Relaxed structures: CdS0.125Te0.875/Cd0.9375Mg0.0625Te on Cd0.9375Mg0.0625Te(001)

Each layer is strained to the substrate's lattice, and an alloy is one quasirandom cell.

Bulk CdS0.125Te0.875, strained in its (001) plane (CdS0.125Te0.875), relaxed in r2SCAN+rVV10:
{"group": "C2", "cell": {"a": 13.046, "b": 13.046, "c": 12.648, "beta": 90.0}, "sites": [["Cd", "2a", 0, 0.2337, 0], ["Cd", "2a", 0, 0.7512, 0], ["Cd", "2b", 0, 0.2503, 0.5], ["Cd", "2b", 0, 0.7513, 0.5], ["Cd", "4c", 0.0003, 0.4985, 0.7542], ["Cd", "4c", 0.0087, 0.0088, 0.238], ["Cd", "4c", 0.2399, 0.008, 0.0105], ["Cd", "4c", 0.24, 0.2417, 0.2351], ["Cd", "4c", 0.2495, 0.999, 0.503], ["Cd", "4c", 0.2496, 0.2509, 0.7507], ["S", "4c", 0.1214, 0.1257, 0.1205], ["Te", "4c", 0.1219, 0.1242, 0.629], ["Te", "4c", 0.124, 0.8783, 0.3715], ["Te", "4c", 0.1251, 0.3722, 0.8813], ["Te", "4c", 0.1256, 0.3718, 0.3703], ["Te", "4c", 0.1258, 0.8779, 0.8766], ["Te", "4c", 0.1282, 0.6241, 0.1209], ["Te", "4c", 0.1283, 0.6256, 0.6292]]}

A superlattice of the two layers (47 Cd, 1 Mg, 4 S and 44 Te atoms), relaxed in r2SCAN:
96
Lattice="9.2249 0 0 0 9.2249 0 0 0 38.552" pbc="T T T"
Cd 4.599 4.611 0.717
Cd 0.022 4.57 0.804
Cd 4.447 0.01 0.879
Cd 0.183 0.046 0.954
Te 6.893 0.044 2.346
S 2.348 0.047 2.403
Te 2.346 4.582 2.406
Te 6.887 4.568 2.369
Cd 2.334 7.08 3.79
Cd 2.46 2.166 3.935
Cd 6.904 6.93 3.902
Cd 6.743 2.289 4.052
Te 0.02 2.286 5.431
Te 0.034 6.94 5.446
S 4.576 2.279 5.471
Te 4.586 6.937 5.491
Cd 4.596 4.447 6.922
Cd 4.612 0.156 6.96
Cd 0.007 4.603 7.046
Cd 9.221 0.01 7.081
Te 2.336 0.02 8.643
Te 6.885 0.018 8.648
Te 2.336 4.593 8.633
Te 6.885 4.591 8.642
Cd 2.315 6.914 10.249
Cd 2.303 2.312 10.281
Cd 6.923 2.291 10.315
Cd 6.908 6.929 10.286
Te 0.022 2.274 11.929
Te 4.592 2.274 11.921
Te 0.021 6.952 11.932
Te 4.59 6.953 11.917
Cd 0.015 4.599 13.52
Cd 4.606 4.617 13.48
Cd 0.167 0.021 13.647
Cd 4.453 -0.001 13.607
S 2.334 0.038 15.1
Te 6.898 0.029 15.075
Te 2.331 4.59 15.135
Te 6.899 4.572 15.118
Cd 2.322 7.092 16.512
Cd 2.456 2.154 16.637
Cd 6.911 6.93 16.654
Cd 6.74 2.276 16.779
Te 0.027 2.267 18.148
S 4.562 2.271 18.175
Te 4.572 6.947 18.217
Te 0.044 6.952 18.196
Cd 4.567 4.44 19.618
Cd 4.602 0.164 19.69
Cd 0.002 0.021 19.843
Cd 0.042 4.587 19.754
Te 6.88 4.578 21.292
Te 2.345 0.032 21.406
Te 6.872 0.032 21.383
Te 2.345 4.573 21.38
Cd 6.879 6.889 22.941
Cd 6.913 2.336 23.021
Cd 2.344 6.909 22.983
Cd 2.307 2.309 23.071
Te 9.213 6.911 24.576
Te 4.626 2.313 24.687
Te 9.208 2.312 24.671
Te 4.623 6.911 24.652
Cd 4.621 4.622 26.311
Cd 9.216 4.641 26.275
Cd 4.623 9.215 26.299
Cd 9.214 9.194 26.264
Te 2.297 4.619 27.921
Te 6.928 4.648 27.947
Te 2.298 9.219 27.918
Te 6.927 9.19 27.944
Cd 6.92 2.306 29.54
Cd 2.306 2.308 29.558
Cd 2.307 6.917 29.572
Mg 6.919 6.919 29.558
Te 4.62 2.317 31.199
Te 9.218 2.317 31.193
Te 4.648 6.91 31.172
Te 9.19 6.909 31.167
Cd 9.194 4.622 32.839
Cd 4.621 9.215 32.816
Cd 9.219 9.217 32.801
Cd 4.646 4.626 32.853
Te 2.301 4.63 34.443
Te 2.3 9.211 34.429
Te 6.928 4.624 34.544
Te 6.928 9.213 34.461
Cd 2.302 2.306 36.042
Cd 6.929 2.265 36.132
Cd 2.277 6.922 36.095
Cd 6.953 6.962 36.174
Te 0.041 2.264 37.736
Te 4.579 2.265 37.709
Te 4.582 6.965 37.731
Te 0.038 6.958 37.826
